Relaxed point defects in AgTh2V3O12 (I41/amd)

Each is one defect in a periodic cell, named by the atoms that it adds and removes. Nearby atoms may have rearranged, and its site needn't be the most stable one. Unless it was free, the lattice is the bulk crystal's, which may come from another functional.

O in place of one Th atom (Ag4O49Th7V12, charge -4), loosely relaxed in r2SCAN:
72
Lattice="-7.3299 -7.3299 0 7.3299 -7.3299 0 3.665 -3.665 9.6824" pbc="T T T"
O 1.533 -8.976 0.178
O -1.497 -8.935 0.162
O -1.472 -1.884 0.16
O 1.452 -1.851 0.194
V -0.037 -12.724 0.554
O -0.035 -11.023 0.823
V -0.006 -5.406 0.79
Th -3.634 -9.123 0.904
Th 3.657 -9.119 0.939
O 3.57 -11.473 1.332
O 3.649 -6.795 1.302
O 3.745 -4.131 1.307
O -3.72 -6.794 1.376
O 6.864 -6.957 1.542
O 0.019 -6.698 1.893
O 0.004 -4.14 1.942
O 0.219 -13.201 2.279
V 3.687 -5.462 2.423
V 3.645 -12.78 2.494
Ag 7.359 -9.057 2.475
Ag -0.018 -10.45 2.822
O -4.909 -9.164 2.961
O -2.361 -9.171 2.963
O 2.371 -9.209 2.986
O 4.916 -9.191 2.963
O 4.942 -5.469 3.502
O 2.362 -5.439 3.547
O 2.434 -12.743 3.615
O -2.32 -5.447 3.558
Th 0.019 -5.527 3.944
V 3.649 -9.173 4.116
V -3.632 -9.15 4.101
O 7.201 -7.912 4.575
O 7.311 -10.757 4.742
O 0.079 -7.653 4.69
O 0.01 -10.537 4.913
O -3.605 -7.68 5.014
O 3.617 -7.695 5.017
O -3.648 -10.597 5.056
O 3.687 -10.59 5.104
V 7.255 -9.211 5.579
V 0.038 -9.067 5.7
Th 3.769 -5.502 5.722
Th 3.619 -12.818 5.823
O 6.03 -12.861 6.204
O 1.367 -5.536 6.206
O -1.371 -12.867 6.317
O 1.399 -12.822 6.333
O 8.56 -9.074 6.709
O 5.998 -9.167 6.8
O -1.266 -9.015 6.831
O 1.303 -9.088 6.893
Ag -3.704 -9.16 7.209
V 0.01 -12.79 7.274
Ag 3.657 -9.214 7.325
V 0.033 -5.491 7.28
O 3.691 -14.109 7.797
O 3.674 -6.789 7.788
O 3.653 -4.246 7.767
O 3.706 -11.609 7.852
O 7.373 -11.483 8.349
O 0.024 -14.091 8.432
O -0.032 -11.461 8.403
O -0.009 -6.777 8.426
Th 7.317 -9.108 8.745
Th -0.018 -9.147 8.835
V 3.665 -5.508 8.924
V 3.683 -12.889 9.035
O 2.15 -16.568 9.271
O -2.248 -9.377 9.365
O 5.106 -9.043 9.529
O 2.179 -9.071 9.571

O in place of one Th atom (Ag4O49Th7V12, charge -3, atomic moments summing to 0.9 μB), loosely relaxed in r2SCAN:
72
Lattice="-7.3299 -7.3299 0 7.3299 -7.3299 0 3.665 -3.665 9.6824" pbc="T T T"
O -1.475 -8.975 0.174
O 1.515 -8.927 0.163
O -1.471 -1.821 0.191
O 1.413 -1.792 0.235
V 0 -12.752 0.586
V 0.017 -5.384 0.781
O 0.071 -11.082 0.866
Th -3.636 -9.123 0.887
Th 3.63 -9.123 0.942
O 3.579 -11.48 1.306
O 3.671 -6.793 1.296
O 3.749 -4.134 1.277
O -3.65 -6.799 1.356
O 6.798 -6.899 1.802
O 0.025 -6.675 1.881
O 0.021 -4.12 1.936
O 0.182 -13.216 2.428
Ag 7.356 -9.039 2.439
V 3.672 -5.454 2.409
V 3.686 -12.782 2.469
Ag -0.139 -10.575 2.861
O -2.34 -9.221 2.936
O -4.891 -9.143 2.94
O 2.336 -9.225 2.982
O 4.885 -9.189 2.965
O 2.354 -5.437 3.537
O 4.935 -5.446 3.484
O 2.443 -12.773 3.559
O -2.305 -5.415 3.561
Th 0.023 -5.53 3.941
V -3.611 -9.158 4.078
V 3.612 -9.175 4.115
O 7.279 -7.939 4.528
O 7.361 -10.748 4.726
O -0.004 -7.676 4.671
O -0.118 -10.556 4.942
O -3.653 -10.591 5.048
O -3.557 -7.688 4.991
O 3.59 -7.693 5.013
O 3.653 -10.594 5.098
V 7.311 -9.216 5.572
V -0.034 -9.066 5.702
Th 3.755 -5.501 5.712
Th 3.62 -12.825 5.783
O 6.03 -12.843 6.201
O 1.357 -5.556 6.193
O -1.379 -12.891 6.305
O 1.393 -12.849 6.298
O 8.595 -9.067 6.735
O 6.035 -9.149 6.771
O 1.266 -9.093 6.856
O -1.294 -8.992 6.89
Ag 3.636 -16.469 7.213
V 0.01 -12.794 7.247
Ag 3.664 -9.174 7.294
V 0.031 -5.488 7.278
O 3.707 -14.075 7.806
O 3.673 -11.556 7.812
O 3.666 -6.783 7.805
O 3.641 -4.242 7.757
O 7.379 -11.475 8.343
O 0.017 -14.089 8.422
O -0.016 -11.465 8.383
O -0.014 -6.77 8.432
Th 7.318 -9.108 8.728
Th 0.027 -9.146 8.834
V 3.649 -5.492 8.926
V 3.684 -12.811 8.994
O 2.214 -16.621 9.338
O -2.241 -9.525 9.466
O 2.211 -9.054 9.543
O 5.131 -9.042 9.518

O in place of one V atom (Ag4O49Th8V11, charge +1, atomic moments summing to 1.8 μB), loosely relaxed in r2SCAN:
72
Lattice="-7.3299 -7.3299 0 7.3299 -7.3299 0 3.665 -3.665 9.6824" pbc="T T T"
O 1.479 -1.766 0.127
O 1.499 -9.412 0.176
O -5.671 -5.902 0.156
O -1.368 -9.389 0.281
O -1.376 -1.586 0.274
V 0.083 -5.641 0.715
O 0.517 -13.134 0.878
Th -3.646 -9.174 0.909
Th 3.7 -9.14 0.95
O 3.733 -4.187 1.22
O 3.78 -11.521 1.313
O 3.781 -6.815 1.262
O -3.381 -6.822 1.367
O 0.403 -14.104 1.824
O 0.03 -4.337 1.815
O 0.005 -6.9 1.909
V 3.697 -5.487 2.342
Ag -0.025 -9.109 2.384
V -3.573 -5.501 2.448
Ag -0.046 -1.892 2.399
O 0.041 -11.126 2.471
O -4.971 -9.173 2.885
O -2.428 -9.185 2.947
O 2.278 -9.09 2.907
O 4.806 -9.221 3.033
O 2.361 -5.49 3.436
O 2.409 -12.884 3.484
O 4.968 -5.482 3.497
O -2.319 -5.425 3.62
Th 0.004 -12.679 3.863
Th 0.025 -5.506 3.912
V -3.727 -9.162 4.075
V 3.491 -9.165 4.134
O 7.111 -7.679 4.428
O 7.141 -10.65 4.539
O -0.257 -7.763 4.611
O -3.725 -10.591 5.039
O -0.367 -10.598 5.011
O -3.682 -7.713 5.008
O 3.424 -10.627 5.076
O 3.522 -7.697 5.059
V 7.136 -9.116 5.397
Th 3.659 -12.881 5.737
V -0.318 -9.081 5.722
Th 3.677 -5.449 5.678
O 1.307 -12.824 6.094
O 1.313 -5.466 6.093
O -1.344 -12.858 6.199
O 6.022 -12.922 6.219
O 8.488 -9.077 6.401
O 5.956 -9.108 6.677
O 1.07 -9.041 6.737
O -1.509 -9.002 7.04
V 0.013 -12.779 7.233
Ag 3.622 -9.117 7.213
V 0.041 -5.524 7.268
Ag 3.808 -16.506 7.742
O 3.774 -3.946 7.74
O 3.692 -14.428 7.757
O 3.561 -6.512 7.803
O 3.66 -11.857 7.859
O 0.04 -14.087 8.337
O 7.313 -11.53 8.342
O 0.074 -11.48 8.379
O 0.151 -6.796 8.431
Th 7.396 -9.14 8.586
O 2.192 -16.562 8.807
Th 0.154 -9.155 8.845
V 3.684 -5.248 8.94
V 3.698 -13.146 8.973
O 2.364 -9.268 9.331
O 5.216 -9.312 9.529

O in place of one V atom (Ag4O49Th8V11, charge -1, atomic moments summing to 1.9 μB), loosely relaxed in r2SCAN:
72
Lattice="-7.3299 -7.3299 0 7.3299 -7.3299 0 3.665 -3.665 9.6824" pbc="T T T"
O -1.469 -9.134 0.236
O 1.456 -9.131 0.22
O -1.461 -1.847 0.216
O 1.462 -1.85 0.235
V 0.036 -5.486 0.711
Th 3.661 -9.161 0.914
Th -3.67 -9.165 0.999
O -0.029 -12.763 1.141
O 3.657 -11.506 1.347
O 3.728 -6.818 1.333
O 3.734 -4.18 1.344
O -3.671 -6.818 1.354
O -0.019 -13.93 1.9
O 0.013 -6.765 1.869
O 0.033 -4.216 1.876
O -0.013 -11.632 1.962
V 3.641 -12.827 2.441
Ag -0.02 -9.146 2.408
V 3.71 -5.5 2.431
Ag -0.007 -1.828 2.394
O 2.379 -9.162 2.948
O -4.951 -9.167 3.015
O -2.41 -9.161 3.027
O 4.917 -9.168 2.958
O -2.366 -5.505 3.535
O 2.376 -5.488 3.513
O 2.338 -12.839 3.567
O 4.995 -5.488 3.578
Th 0.005 -5.504 3.876
Th 0.002 -12.833 4.057
V 3.643 -9.168 4.106
V -3.686 -9.165 4.183
O 0.025 -10.619 4.54
O 7.254 -7.722 4.481
O 7.234 -10.667 4.593
O 0.033 -7.685 4.598
O 3.64 -10.631 5.033
O 3.648 -7.701 5.031
O -3.679 -10.626 5.105
O -3.685 -7.704 5.106
V -0.009 -9.161 5.511
V 7.281 -9.172 5.475
Th 3.672 -12.827 5.79
Th 3.656 -5.503 5.787
O 6.008 -12.863 6.138
O 1.316 -5.486 6.124
O 1.31 -12.854 6.206
O -1.313 -12.829 6.211
O 8.621 -9.148 6.486
O -1.337 -9.177 6.551
O 1.257 -9.186 6.659
O 6.046 -9.13 6.656
V 0.001 -5.503 7.238
V 0 -12.832 7.332
Ag 3.663 -9.16 7.256
Ag 3.747 -16.492 7.73
O 3.661 -14.043 7.81
O 3.657 -11.524 7.819
O 3.665 -6.798 7.821
O 3.673 -4.279 7.798
O 7.302 -11.538 8.346
O -0.019 -14.125 8.428
O 0.018 -11.534 8.424
O 0.025 -6.791 8.356
Th 0 -9.157 8.734
Th 7.393 -9.173 8.697
O 2.075 -16.517 9.01
V 3.656 -12.791 8.975
V 3.67 -5.524 8.97
O -1.998 -9.165 9.14
O 5.153 -9.163 9.479
O 2.254 -9.147 9.464

O in place of one V atom (Ag4O49Th8V11, charge -3), loosely relaxed in r2SCAN:
72
Lattice="-7.3299 -7.3299 0 7.3299 -7.3299 0 3.665 -3.665 9.6824" pbc="T T T"
O -1.522 -1.753 0.139
O -1.435 -9.326 0.192
O 1.46 -9.16 0.196
O 1.329 -1.847 0.278
Th -3.687 -9.043 0.741
V 0.061 -5.508 0.747
V 0 -12.795 0.838
Th 3.637 -9.096 0.897
O 3.802 -11.409 1.267
O 3.697 -6.757 1.317
O 3.712 -4.13 1.281
O -3.523 -6.743 1.505
O -0.003 -14.108 1.924
O 0.026 -6.804 1.88
O 0.042 -4.254 1.919
O 0.003 -11.551 1.999
V 3.781 -12.68 2.444
Ag -0.037 -9.228 2.441
V 3.718 -5.43 2.407
Ag -0.008 -1.866 2.381
O 2.339 -9.154 2.926
O -4.918 -9.143 2.898
O -2.363 -9.144 2.869
O 4.888 -9.109 2.955
O 2.391 -12.665 3.399
O 5.004 -5.485 3.544
O 2.38 -5.449 3.495
O -2.276 -5.347 3.612
Th 0.031 -5.588 3.94
V -3.627 -9.151 4.01
Th 0.107 -12.928 4.122
V 3.601 -9.119 4.093
O 7.364 -7.935 4.47
O -0.032 -7.767 4.636
O 7.402 -10.766 4.71
O -0.173 -10.679 4.744
O -3.603 -7.696 4.947
O -3.62 -10.612 4.981
O 3.538 -7.655 5.011
O 3.619 -10.54 5.052
V 7.365 -9.257 5.552
V -0.067 -9.206 5.624
O 1.456 -12.971 5.818
Th 3.558 -12.829 5.754
Th 3.701 -5.468 5.752
O 5.957 -6.152 6.077
O 6.036 -12.846 6.183
O 1.346 -5.533 6.15
O 1.246 -9.201 6.716
O 6.076 -9.221 6.681
O 8.635 -9.153 6.712
O -1.318 -9.125 6.786
Ag 3.667 -16.484 7.273
V 7.348 -12.78 7.262
Ag 3.661 -9.172 7.258
O -0.903 -13.038 7.373
O 3.721 -14.14 7.783
O 3.614 -11.574 7.831
O 3.598 -6.762 7.803
O 3.701 -4.205 7.764
O -0.379 -14.138 8.221
O 7.324 -11.43 8.348
O -0.003 -6.746 8.368
Th 7.364 -9.029 8.713
O 0.033 -11.308 8.784
Th 0.013 -9.206 8.813
V 3.662 -12.88 8.934
V 3.628 -5.474 8.929
O 2.219 -16.436 9.521
O 5.184 -9.183 9.497
O 2.302 -9.134 9.479
O 5.135 -16.438 9.604

O in place of one V atom (Ag4O49Th8V11, charge -5), loosely relaxed in r2SCAN:
72
Lattice="-7.3299 -7.3299 0 7.3299 -7.3299 0 3.665 -3.665 9.6824" pbc="T T T"
O 1.534 -9.194 0.153
O 1.354 -1.89 0.202
O -1.495 -1.83 0.216
O -1.298 -9.134 0.279
Th -3.64 -9.176 0.61
V 0.005 -5.504 0.776
V 0.005 -12.851 0.922
Th 3.677 -9.177 0.904
O 3.732 -11.494 1.286
O 3.611 -6.862 1.305
O -3.596 -6.824 1.457
O 3.609 -4.208 1.479
O 0.02 -6.774 1.937
O -0.004 -4.218 1.922
O 0.017 -14.122 2.049
O -0.014 -11.546 2.008
V 3.709 -12.79 2.436
Ag -0.023 -9.177 2.426
Ag 0.032 -1.807 2.428
V 3.625 -5.571 2.459
O -4.96 -9.147 2.813
O -2.38 -9.207 2.895
O 2.41 -9.174 2.922
O 4.963 -9.161 2.957
O 2.343 -12.762 3.421
O 4.963 -5.598 3.494
O 2.315 -5.579 3.59
O -2.322 -5.448 3.584
V -3.704 -9.176 3.958
Th -0.008 -5.473 3.972
V 3.671 -9.173 4.094
Th 0.009 -12.799 4.276
O 0.192 -10.417 4.536
O 7.489 -7.829 4.609
O 7.36 -10.658 4.696
O 0.053 -7.606 4.727
O -3.802 -10.615 4.929
O -3.685 -7.735 4.942
O 3.687 -10.609 5.031
O 3.621 -7.745 5.035
V 7.411 -9.187 5.625
V 0.062 -9.103 5.608
Th 3.542 -12.878 5.744
Th 3.722 -5.467 5.747
O 1.46 -12.795 5.904
O -1.467 -11.975 5.928
O 5.91 -6.132 6.083
O 6.002 -12.828 6.189
O 1.314 -5.469 6.182
O -1.264 -9.164 6.697
O 6.102 -9.135 6.727
O 8.682 -9.217 6.774
O 1.317 -9.128 6.766
V 7.324 -12.832 7.28
Ag -3.612 -9.189 7.254
Ag 3.708 -9.172 7.272
O 3.667 -14.145 7.813
O 3.707 -11.559 7.804
O 3.565 -6.795 7.803
O 3.615 -4.217 7.813
O 7.33 -11.519 8.38
O 0.014 -6.829 8.36
O 0.125 -14.316 8.678
O 0.001 -11.373 8.663
Th -0.038 -9.298 8.795
Th 7.386 -9.061 8.815
V 3.721 -12.845 8.927
V 3.612 -5.515 8.929
O 2.232 -9.179 9.531
O 5.099 -9.168 9.508
O 2.23 -16.559 9.636
O 5.101 -16.507 9.604

O in place of one V atom (Ag4O49Th8V11, charge -2, atomic moments summing to 0.9 μB), loosely relaxed in r2SCAN:
72
Lattice="-7.3299 -7.3299 0 7.3299 -7.3299 0 3.665 -3.665 9.6824" pbc="T T T"
O -1.47 -9.158 0.211
O 1.458 -9.157 0.205
O -1.461 -1.824 0.2
O 1.465 -1.827 0.221
V 0.008 -5.485 0.745
Th 3.664 -9.163 0.917
Th -3.664 -9.164 0.967
O -0.012 -12.778 1.115
O 3.75 -11.49 1.364
O -3.578 -6.833 1.359
O 3.613 -6.837 1.357
O 3.619 -4.166 1.359
O -0.02 -13.963 1.921
O -0.014 -6.773 1.887
O 0.019 -4.208 1.898
O -0.012 -11.624 1.973
Ag -0.014 -9.175 2.383
V -3.652 -5.499 2.426
V 3.663 -5.501 2.426
Ag 0.005 -1.801 2.378
O -2.401 -9.177 3.001
O 2.391 -9.18 2.951
O -4.937 -9.147 2.995
O 4.929 -9.148 2.955
O 2.367 -12.845 3.544
O 2.353 -5.482 3.543
O -2.351 -5.511 3.554
O 4.964 -5.483 3.553
Th 0.002 -5.505 3.905
Th 0.001 -12.837 3.971
V 3.658 -9.164 4.106
V -3.672 -9.162 4.163
O 0.074 -10.624 4.507
O 7.24 -7.727 4.469
O 7.218 -10.669 4.593
O 0.086 -7.682 4.578
O 3.67 -10.638 5.018
O 3.645 -7.688 5.016
O -3.684 -10.626 5.074
O -3.661 -7.698 5.072
V 0.071 -9.174 5.475
V 7.232 -9.164 5.465
Th 3.666 -12.845 5.77
Th 3.664 -5.48 5.769
O 6.006 -12.888 6.145
O 1.32 -5.459 6.141
O 1.32 -12.876 6.178
O -1.32 -12.803 6.179
O -1.224 -9.188 6.544
O 8.537 -9.137 6.516
O 1.357 -9.195 6.603
O 5.958 -9.122 6.606
Ag 3.661 -9.159 7.24
V -0.001 -5.502 7.246
V 0 -12.832 7.291
O 3.662 -14.082 7.799
O 3.659 -11.554 7.804
O 3.67 -6.763 7.808
O 3.678 -4.237 7.795
Ag 3.697 -16.494 8.078
O -0.052 -14.118 8.397
O 0.045 -11.54 8.391
O 7.267 -11.541 8.351
O 0.056 -6.788 8.358
Th 0.049 -9.166 8.698
Th 7.298 -9.163 8.689
V 3.658 -12.828 8.956
V 3.673 -5.487 8.957
O 1.871 -16.513 9.228
O -1.842 -9.148 9.29
O 5.095 -9.166 9.483
O 2.263 -9.138 9.464

O in place of one V atom (Ag4O49Th8V11, charge +2, atomic moments summing to 1 μB), loosely relaxed in r2SCAN:
72
Lattice="-7.3299 -7.3299 0 7.3299 -7.3299 0 3.665 -3.665 9.6824" pbc="T T T"
O -5.789 -6.03 0.03
O 1.453 -1.772 0.1
O -1.442 -9.393 0.228
O 1.422 -9.399 0.201
O 5.973 -8.852 0.401
V 0.116 -5.686 0.706
Th -3.689 -9.179 0.932
Th 3.57 -9.162 0.896
O 0.614 -13.228 0.983
O 3.75 -4.21 1.215
O 3.699 -11.528 1.287
O 3.822 -6.844 1.288
O -3.446 -6.807 1.376
O 0.102 -4.379 1.784
O 0.018 -6.924 1.922
O 0.744 -14.169 1.984
V 3.734 -5.501 2.35
O 0.068 -11.126 2.393
Ag -0.049 -9.115 2.389
Ag 6.614 -8.346 2.368
V -3.58 -5.48 2.456
O -4.927 -9.193 2.926
O -2.389 -9.184 2.921
O 2.264 -9.079 2.935
O 4.795 -9.305 2.97
O 2.433 -12.831 3.541
O 2.412 -5.506 3.462
O 5.028 -5.503 3.484
O -2.299 -5.395 3.591
Th 0.048 -12.554 3.919
Th 0.055 -5.475 3.88
V -3.669 -9.175 4.081
V 3.492 -9.18 4.138
O 7.052 -7.705 4.314
O 7.147 -10.628 4.556
O -0.261 -7.702 4.647
O -3.646 -10.607 5.048
O -0.329 -10.531 4.954
O -3.63 -7.716 5.002
O 3.41 -10.607 5.093
O 3.589 -7.728 5.056
V 7.15 -9.127 5.391
Th 3.682 -12.897 5.743
V -0.305 -9.031 5.729
Th 3.682 -5.444 5.692
O 1.307 -12.829 6.111
O 1.327 -5.445 6.083
O 6.03 -12.889 6.217
O -1.324 -12.825 6.18
O 8.507 -9.035 6.378
O 5.977 -9.121 6.664
O 1.084 -9.009 6.735
O -1.494 -9.008 7.041
Ag 3.657 -9.095 7.246
V 0.012 -12.78 7.254
V 0.053 -5.516 7.252
Ag 3.812 -16.513 7.728
O 3.673 -14.427 7.742
O 3.752 -3.98 7.741
O 3.626 -11.857 7.848
O 3.502 -6.537 7.832
O -0.007 -14.098 8.339
O 7.325 -11.533 8.347
O 0.061 -11.478 8.39
O 0.144 -6.787 8.428
Th 7.415 -9.145 8.594
O 2.22 -16.581 8.804
Th 0.184 -9.157 8.848
V 3.662 -5.266 8.947
V 3.637 -13.145 8.955
O 2.376 -9.288 9.344
O 5.249 -9.391 9.509

Ag in place of one O atom (Ag5O47Th8V12, charge +1), loosely relaxed in r2SCAN:
72
Lattice="-7.3299 -7.3299 0 7.3299 -7.3299 0 3.665 -3.665 9.6824" pbc="T T T"
O -1.505 -9.186 0.172
O 1.395 -9.173 0.217
O -1.512 -1.85 0.215
O 1.43 -1.889 0.255
V -0.04 -12.585 0.553
V -0.024 -5.609 0.724
Th 3.554 -9.186 0.909
Th -3.655 -9.158 0.955
O 3.631 -11.519 1.311
O -3.678 -6.812 1.335
O 3.676 -6.806 1.325
O 3.614 -4.176 1.32
Ag 6.366 -7.37 1.612
O -0.019 -6.852 1.901
O -0.042 -4.324 1.858
O 0.031 -11.622 1.957
V 3.624 -12.828 2.431
Ag 0.018 -9.194 2.446
V 3.637 -5.481 2.432
Ag 0.288 -2.178 2.551
O 4.959 -9.038 2.899
O -2.327 -9.184 2.97
O 2.406 -9.178 2.974
O -4.856 -9.11 3.009
O -2.381 -5.481 3.518
O 2.32 -5.471 3.531
O 2.315 -12.846 3.55
O 4.946 -5.464 3.557
Th -0.032 -5.531 3.918
Th -0.025 -12.747 4.005
V -3.571 -9.145 4.15
V 3.707 -9.125 4.094
O 7.294 -10.623 4.647
O 7.303 -7.66 4.557
O 0.008 -10.601 4.673
O 0.01 -7.678 4.677
O 3.749 -10.597 4.999
O 3.647 -7.679 5.035
O -3.62 -10.603 5.089
O -3.558 -7.674 5.057
V 7.292 -9.12 5.527
V 0.01 -9.134 5.604
Th 3.652 -12.799 5.765
Th 3.642 -5.48 5.79
O 5.999 -12.817 6.148
O -1.331 -12.801 6.176
O 1.29 -12.817 6.185
O 1.294 -5.482 6.164
O -1.264 -9.146 6.743
O 1.282 -9.149 6.747
O 6.019 -9.099 6.677
O 8.557 -9.121 6.67
Ag -3.679 -9.164 7.241
Ag 3.648 -9.157 7.242
V -0.024 -12.81 7.296
V 7.304 -12.818 7.261
O 3.661 -14.082 7.78
O 3.632 -11.539 7.793
O 3.648 -6.785 7.818
O 3.659 -4.247 7.838
O -0.058 -14.13 8.385
O -0.028 -11.507 8.408
O 7.293 -11.505 8.371
O -0.038 -6.802 8.37
Th 7.257 -9.144 8.713
Th 0.007 -9.161 8.768
V 3.62 -12.819 8.931
V 3.651 -5.527 8.975
O 2.158 -16.256 9.341
O 5.129 -16.592 9.497
O 2.185 -9.265 9.478
O 5.104 -9.257 9.476

Ag in place of one O atom (Ag5O47Th8V12, charge +3), loosely relaxed in r2SCAN:
72
Lattice="-7.3299 -7.3299 0 7.3299 -7.3299 0 3.665 -3.665 9.6824" pbc="T T T"
V -0.045 -12.275 0.132
O 1.561 -1.817 0.138
O 1.516 -8.819 0.318
O 5.993 -8.838 0.321
O -1.335 -8.923 0.431
V -0.095 -5.584 0.679
Th -3.573 -9.082 0.931
Th 3.729 -9.113 0.926
O 3.545 -11.478 1.252
O -3.664 -6.751 1.285
O 3.67 -6.763 1.284
O 3.706 -4.128 1.292
O -0.114 -11.909 1.806
O -0.354 -4.28 1.786
O -0.007 -6.78 1.895
Ag 6.716 -8.007 2.254
V 3.586 -12.777 2.382
V 3.654 -5.453 2.394
Ag 1.036 -2.865 2.401
Ag 0.02 -9.14 2.564
O 2.312 -9.16 2.918
O 4.833 -9.219 3.013
O -2.304 -9.129 3.029
O -4.819 -8.838 2.97
O 2.293 -5.412 3.444
O 2.272 -12.853 3.485
O 4.943 -5.525 3.541
O -2.443 -5.423 3.511
Th -0.08 -5.512 3.899
Th -0.05 -12.66 4.006
V 3.52 -9.159 4.118
V -3.574 -9.082 4.158
O 7.214 -7.635 4.352
O 7.27 -10.572 4.626
O -0.057 -10.555 4.661
O -0.058 -7.63 4.69
O -3.718 -10.617 4.931
O 3.525 -7.682 5.022
O 3.469 -10.61 5.081
O -3.535 -7.679 5.206
V 7.223 -9.065 5.457
V -0.067 -9.086 5.612
Th 3.636 -12.773 5.657
Th 3.619 -5.516 5.761
O 1.29 -12.841 6.127
O 5.976 -12.813 6.15
O 1.275 -5.449 6.116
O -1.32 -12.845 6.202
O 5.964 -9.062 6.625
O 8.492 -8.992 6.595
O 1.21 -9.096 6.734
O -1.329 -9.106 6.768
Ag -3.798 -9.318 7.061
V 7.307 -12.787 7.239
Ag 3.609 -9.12 7.228
V 0.018 -12.812 7.288
O 3.77 -4.21 7.719
O 3.649 -11.884 7.77
O 3.543 -6.72 7.881
O 7.322 -11.456 8.321
O 0.128 -14.104 8.413
O 0.07 -11.487 8.374
O 0.005 -6.742 8.398
O 3.77 -14.509 8.68
Th 7.21 -9.129 8.678
Th -0.036 -9.135 8.759
V 3.726 -5.399 8.945
V 3.737 -12.815 9.185
O 2.191 -16.716 9.335
O 2.168 -9.396 9.371
O 5.01 -16.843 9.512
O 5.062 -9.135 9.474

Ag in place of one Th atom (Ag5O48Th7V12, charge -3), loosely relaxed in r2SCAN:
72
Lattice="-7.3299 -7.3299 0 7.3299 -7.3299 0 3.665 -3.665 9.6824" pbc="T T T"
O -1.456 -9.101 0.188
O 1.479 -9.1 0.184
O -1.483 -1.888 0.182
O 1.449 -1.887 0.194
V -0.001 -12.819 0.686
V -0.002 -5.497 0.745
Th -3.667 -9.163 0.916
Th 3.663 -9.164 0.918
O 3.648 -11.496 1.306
O -3.686 -6.827 1.321
O 3.686 -6.829 1.304
O 3.685 -4.169 1.321
O -0.004 -11.444 1.639
O -0.002 -14.182 1.656
O -0.002 -6.776 1.887
O -0.002 -4.219 1.886
V 3.647 -12.822 2.43
V 3.678 -5.503 2.43
Ag -0.004 -9.301 2.48
Ag 7.333 -9.002 2.483
O -4.935 -9.181 2.961
O 4.934 -9.181 2.953
O -2.398 -9.142 2.959
O 2.396 -9.141 2.954
O 2.375 -12.82 3.517
O -2.352 -5.493 3.542
O 2.348 -5.498 3.543
O 4.95 -5.5 3.516
Ag -0.002 -12.82 3.849
Th -0.002 -5.496 3.92
V -3.666 -9.162 4.11
V 3.665 -9.162 4.104
O 7.308 -10.669 4.647
O 0.016 -7.657 4.644
O 0.024 -10.55 4.654
O 7.293 -7.778 4.652
O -3.668 -10.618 5.043
O 3.667 -10.615 5.039
O -3.665 -7.703 5.041
O 3.662 -7.706 5.036
V 0.018 -9.154 5.571
V 7.304 -9.173 5.573
Th 3.604 -12.825 5.732
Th 3.725 -5.497 5.732
O 5.999 -12.825 6.169
O 1.33 -5.503 6.168
O -1.383 -12.841 6.314
O 1.384 -12.823 6.319
O -1.276 -9.174 6.722
O 8.6 -9.151 6.72
O 1.28 -9.168 6.766
O 6.044 -9.158 6.771
Ag 3.662 -16.492 7.301
V -0.001 -12.828 7.285
Ag 3.662 -9.162 7.281
V 0 -5.497 7.252
O 3.687 -14.08 7.797
O 3.684 -11.544 7.79
O 3.643 -6.782 7.789
O 3.644 -4.244 7.797
O 0.009 -14.137 8.424
O -0.018 -11.518 8.421
O 7.342 -11.518 8.361
O -0.016 -6.806 8.36
Th -0.036 -9.174 8.752
Th 7.365 -9.152 8.753
V 3.675 -12.808 8.947
V 3.652 -5.516 8.946
O 2.176 -16.491 9.392
O 5.157 -16.486 9.399
O 2.204 -9.163 9.501
O 5.125 -9.164 9.506

Ag in place of one Th atom (Ag5O48Th7V12, charge -2, atomic moments summing to 0.9 μB), loosely relaxed in r2SCAN:
72
Lattice="-7.3299 -7.3299 0 7.3299 -7.3299 0 3.665 -3.665 9.6824" pbc="T T T"
O -1.439 -9.143 0.203
O 1.467 -9.142 0.193
O -1.469 -1.835 0.195
O 1.433 -1.836 0.212
V -0.001 -5.491 0.734
V 0 -12.817 0.761
Th -3.665 -9.162 0.912
Th 3.663 -9.163 0.914
O 3.658 -11.499 1.289
O -3.672 -6.82 1.306
O 3.673 -6.825 1.286
O 3.675 -4.175 1.305
O -0.002 -11.492 1.832
O -0.002 -14.115 1.877
O 0 -6.769 1.877
O -0.002 -4.218 1.881
V 3.669 -12.819 2.419
V 3.656 -5.506 2.417
Ag -0.005 -9.278 2.486
Ag 7.336 -9.01 2.484
O 4.934 -9.173 2.946
O -2.395 -9.148 2.95
O 2.394 -9.148 2.947
O -4.934 -9.175 2.951
O 2.396 -12.818 3.505
O -2.335 -5.49 3.534
O 2.331 -5.501 3.533
O 4.928 -5.504 3.504
Ag -0.005 -12.807 3.777
Th -0.002 -5.501 3.919
V -3.665 -9.162 4.101
V 3.665 -9.162 4.098
O 0.004 -10.601 4.618
O 7.32 -10.63 4.635
O 0.001 -7.711 4.629
O 7.315 -7.746 4.608
O -3.673 -10.618 5.036
O 3.672 -10.616 5.032
O -3.658 -7.707 5.038
O 3.654 -7.708 5.034
V -0.002 -9.199 5.562
V 7.32 -9.14 5.562
Th 3.607 -12.828 5.725
Th 3.721 -5.496 5.726
O 6.004 -12.834 6.155
O 1.323 -5.504 6.155
O -1.377 -12.838 6.297
O 1.376 -12.834 6.298
O -1.278 -9.206 6.732
O 1.269 -9.202 6.74
O 6.053 -9.13 6.745
O 8.6 -9.127 6.73
V -0.002 -5.5 7.245
Ag 3.661 -16.489 7.282
V -0.001 -12.831 7.275
Ag 3.662 -9.16 7.257
O 3.685 -14.092 7.794
O 3.684 -11.545 7.784
O 3.643 -6.775 7.791
O 3.644 -4.228 7.792
O 7.331 -11.514 8.35
O 0.001 -14.139 8.42
O -0.006 -11.518 8.415
O -0.007 -6.814 8.352
Th -0.016 -9.182 8.746
Th 7.345 -9.145 8.745
V 3.676 -12.814 8.934
V 3.653 -5.502 8.936
O 2.212 -16.496 9.476
O 5.121 -16.495 9.48
O 2.204 -9.159 9.486
O 5.127 -9.158 9.49
